Relaxed structures from a DFT study of the reaction SnH4(g) → SnH3* + H* (dissociative adsorption) at the two atoms of one dimer (bare Si and bare Si) on otherwise H-covered Si(001)-2×1

They can include metastable forms and reference structures, such as a clean host or a free molecule. Learned potentials proposed many of the starting structures, and made any amorphous part.

A slab (H50Si112Sn), relaxed in r2SCAN+rVV10 with the first 64 atoms held:
163
Lattice="15.3748 0 0 0 15.3748 0 0 0 27.5" pbc="T T F"
H 1.922 0.789 6
H 5.766 0.789 6
H 9.609 0.789 6
H 13.453 0.789 6
H 1.922 3.055 6
H 5.766 3.055 6
H 9.609 3.055 6
H 13.453 3.055 6
H 1.922 4.633 6
H 5.766 4.633 6
H 9.609 4.633 6
H 13.453 4.633 6
H 1.922 6.899 6
H 5.766 6.899 6
H 9.609 6.899 6
H 13.453 6.899 6
H 1.922 8.476 6
H 5.766 8.476 6
H 9.609 8.476 6
H 13.453 8.476 6
H 1.922 10.742 6
H 5.766 10.742 6
H 9.609 10.742 6
H 13.453 10.742 6
H 1.922 12.32 6
H 5.766 12.32 6
H 9.609 12.32 6
H 13.453 12.32 6
H 1.922 14.586 6
H 5.766 14.586 6
H 9.609 14.586 6
H 13.453 14.586 6
Si 1.922 1.922 6.968
Si 5.766 1.922 6.968
Si 9.609 1.922 6.968
Si 13.453 1.922 6.968
Si 1.922 5.766 6.968
Si 5.766 5.766 6.968
Si 9.609 5.766 6.968
Si 13.453 5.766 6.968
Si 1.922 9.609 6.968
Si 5.766 9.609 6.968
Si 9.609 9.609 6.968
Si 13.453 9.609 6.968
Si 1.922 13.453 6.968
Si 5.766 13.453 6.968
Si 9.609 13.453 6.968
Si 13.453 13.453 6.968
Si 0 1.922 8.327
Si 3.844 1.922 8.327
Si 7.687 1.922 8.327
Si 11.531 1.922 8.327
Si 0 5.766 8.327
Si 3.844 5.766 8.327
Si 7.687 5.766 8.327
Si 11.531 5.766 8.327
Si 0 9.609 8.327
Si 3.844 9.609 8.327
Si 7.687 9.609 8.327
Si 11.531 9.609 8.327
Si 0 13.453 8.327
Si 3.844 13.453 8.327
Si 7.687 13.453 8.327
Si 11.531 13.453 8.327
Si 3.878 0 9.686
Si 7.656 0 9.685
Si 11.564 0 9.684
Si 15.343 0 9.683
Si 3.876 3.844 9.685
Si 7.653 3.843 9.682
Si 11.566 3.842 9.681
Si 15.338 3.845 9.687
Si 3.875 7.687 9.684
Si 7.661 7.687 9.684
Si 11.569 7.688 9.683
Si 15.34 7.687 9.684
Si 3.875 11.531 9.685
Si 7.652 11.532 9.682
Si 11.563 11.532 9.683
Si 15.336 11.53 9.687
Si 9.609 3.836 10.948
Si 1.923 0 10.958
Si 9.61 -0.001 10.961
Si 1.921 3.845 10.959
Si 1.921 7.687 10.959
Si 9.616 7.687 10.957
Si 1.919 11.531 10.957
Si 9.605 11.535 10.953
Si 5.769 0 11.129
Si 13.455 -0.001 11.124
Si 5.767 3.844 11.127
Si 13.448 3.85 11.131
Si 5.769 7.687 11.12
Si 13.456 7.688 11.129
Si 5.765 11.533 11.126
Si 13.446 11.524 11.132
Si 1.922 1.923 12.274
Si 9.615 1.922 12.274
Si 1.921 5.766 12.277
Si 9.653 5.757 12.26
Si 1.916 9.61 12.274
Si 9.646 9.613 12.269
Si 1.921 13.453 12.274
Si 9.613 13.451 12.275
Si 5.77 1.924 12.532
Si 13.453 1.922 12.523
Si 5.767 5.771 12.526
Si 13.431 5.771 12.537
Si 5.763 9.605 12.524
Si 13.427 9.604 12.539
Si 5.769 13.452 12.533
Si 13.451 13.452 12.524
Si 7.819 5.744 13.736
Si 7.806 9.636 13.747
Si 0.108 1.922 13.766
Si 3.736 1.922 13.768
Si 7.804 1.924 13.771
Si 11.427 1.927 13.767
Si 0.098 5.766 13.76
Si 3.736 5.767 13.774
Si 11.413 5.847 13.803
Si 11.409 9.527 13.808
Si 0.095 9.612 13.76
Si 3.732 9.613 13.769
Si 11.425 13.444 13.768
Si 0.107 13.453 13.765
Si 3.734 13.454 13.767
Si 7.802 13.451 13.773
Si 8.714 7.691 14.711
Si 0.716 0 14.985
Si 3.124 0 14.987
Si 8.416 0.001 14.99
Si 10.824 -0.001 14.983
Si 0.711 3.847 14.984
Si 3.119 3.842 14.986
Si 8.448 3.845 14.978
Si 10.855 3.871 14.971
Si 0.694 7.689 14.978
Si 3.097 7.692 14.976
Si 0.711 11.53 14.984
Si 3.119 11.534 14.987
Si 8.44 11.532 14.989
Si 10.848 11.503 14.975
Si 11.026 7.684 15.286
H 8.055 7.766 16.319
H 0.183 0 16.38
H 3.66 0 16.381
H 7.88 0.002 16.384
H 11.356 0 16.379
H 0.181 3.845 16.38
H 3.65 3.839 16.384
H 11.361 3.845 16.376
H 7.896 3.877 16.37
H 5.803 6.083 16.364
H 0.175 7.688 16.378
H 3.6 7.701 16.384
H 0.18 11.531 16.38
H 3.655 11.532 16.382
H 7.886 11.501 16.378
H 11.359 11.531 16.379
Sn 6.704 7.14 17.338
H 5.895 8.569 17.778
H 7.526 6.388 18.623

A slab (H50Si112Sn), relaxed in r2SCAN+rVV10 with the first 64 atoms held:
163
Lattice="15.3748 0 0 0 15.3748 0 0 0 27.5" pbc="T T F"
H 1.922 0.789 6
H 5.766 0.789 6
H 9.609 0.789 6
H 13.453 0.789 6
H 1.922 3.055 6
H 5.766 3.055 6
H 9.609 3.055 6
H 13.453 3.055 6
H 1.922 4.633 6
H 5.766 4.633 6
H 9.609 4.633 6
H 13.453 4.633 6
H 1.922 6.899 6
H 5.766 6.899 6
H 9.609 6.899 6
H 13.453 6.899 6
H 1.922 8.476 6
H 5.766 8.476 6
H 9.609 8.476 6
H 13.453 8.476 6
H 1.922 10.742 6
H 5.766 10.742 6
H 9.609 10.742 6
H 13.453 10.742 6
H 1.922 12.32 6
H 5.766 12.32 6
H 9.609 12.32 6
H 13.453 12.32 6
H 1.922 14.586 6
H 5.766 14.586 6
H 9.609 14.586 6
H 13.453 14.586 6
Si 1.922 1.922 6.968
Si 5.766 1.922 6.968
Si 9.609 1.922 6.968
Si 13.453 1.922 6.968
Si 1.922 5.766 6.968
Si 5.766 5.766 6.968
Si 9.609 5.766 6.968
Si 13.453 5.766 6.968
Si 1.922 9.609 6.968
Si 5.766 9.609 6.968
Si 9.609 9.609 6.968
Si 13.453 9.609 6.968
Si 1.922 13.453 6.968
Si 5.766 13.453 6.968
Si 9.609 13.453 6.968
Si 13.453 13.453 6.968
Si 0 1.922 8.327
Si 3.844 1.922 8.327
Si 7.687 1.922 8.327
Si 11.531 1.922 8.327
Si 0 5.766 8.327
Si 3.844 5.766 8.327
Si 7.687 5.766 8.327
Si 11.531 5.766 8.327
Si 0 9.609 8.327
Si 3.844 9.609 8.327
Si 7.687 9.609 8.327
Si 11.531 9.609 8.327
Si 0 13.453 8.327
Si 3.844 13.453 8.327
Si 7.687 13.453 8.327
Si 11.531 13.453 8.327
Si 3.877 0 9.685
Si 7.657 0 9.684
Si 11.566 -0.001 9.683
Si 15.343 0 9.683
Si 3.874 3.844 9.684
Si 7.654 3.843 9.682
Si 11.566 3.844 9.684
Si 15.336 3.846 9.688
Si 3.874 7.687 9.683
Si 7.661 7.687 9.684
Si 11.569 7.687 9.685
Si 15.339 7.687 9.685
Si 3.873 11.531 9.684
Si 7.654 11.532 9.681
Si 11.566 11.532 9.683
Si 15.336 11.53 9.687
Si 1.922 0 10.958
Si 1.919 3.845 10.958
Si 9.608 3.84 10.953
Si 1.92 7.687 10.958
Si 9.615 7.684 10.959
Si 1.919 11.53 10.958
Si 9.608 11.537 10.95
Si 9.612 15.372 10.957
Si 5.768 -0.001 11.126
Si 13.455 0.001 11.125
Si 5.765 3.842 11.123
Si 13.448 3.854 11.137
Si 5.768 7.686 11.118
Si 13.455 7.687 11.133
Si 5.765 11.535 11.122
Si 13.449 11.523 11.135
Si 1.922 1.923 12.274
Si 9.618 1.92 12.269
Si 1.918 5.767 12.276
Si 9.647 5.759 12.274
Si 1.918 9.609 12.275
Si 9.654 9.614 12.264
Si 1.922 13.453 12.274
Si 9.614 13.452 12.274
Si 5.766 1.922 12.526
Si 13.453 1.923 12.525
Si 5.762 5.768 12.521
Si 13.429 5.774 12.548
Si 5.759 9.607 12.516
Si 13.432 9.602 12.544
Si 5.769 13.452 12.53
Si 13.453 13.453 12.525
Si 7.803 5.741 13.747
Si 7.805 9.649 13.726
Si 0.109 1.923 13.767
Si 3.736 1.922 13.767
Si 7.802 1.917 13.757
Si 11.426 1.929 13.769
Si 0.102 5.769 13.768
Si 3.735 5.766 13.767
Si 11.408 5.853 13.817
Si 11.412 9.527 13.81
Si 0.103 9.606 13.767
Si 3.734 9.611 13.766
Si 11.426 13.446 13.768
Si 0.109 13.452 13.767
Si 3.735 13.453 13.767
Si 7.802 13.451 13.77
Si 8.686 7.7 14.707
Si 0.718 0 14.985
Si 3.126 0 14.986
Si 8.414 0.001 14.985
Si 10.822 0.001 14.983
Si 0.716 3.847 14.986
Si 3.125 3.843 14.985
Si 8.436 3.831 14.974
Si 10.845 3.871 14.975
Si 0.717 7.688 14.99
Si 3.126 7.688 14.984
Si 0.715 11.529 14.985
Si 3.124 11.532 14.985
Si 8.44 11.533 14.984
Si 10.848 11.504 14.973
Si 10.996 7.695 15.291
H 7.78 7.911 16.166
H 0.185 0 16.381
H 3.662 0.001 16.38
H 7.875 0.007 16.379
H 11.351 0.001 16.379
H 0.187 3.842 16.382
H 3.663 3.846 16.38
H 7.873 3.824 16.359
H 11.344 3.84 16.384
H 0.192 7.688 16.388
H 3.671 7.691 16.377
H 0.186 11.532 16.381
H 3.662 11.53 16.379
H 7.883 11.493 16.371
H 11.355 11.531 16.379
H 6.191 6.225 17.635
H 9.04 5.92 17.732
Sn 7.717 6.975 17.712
H 7.81 8.238 18.848
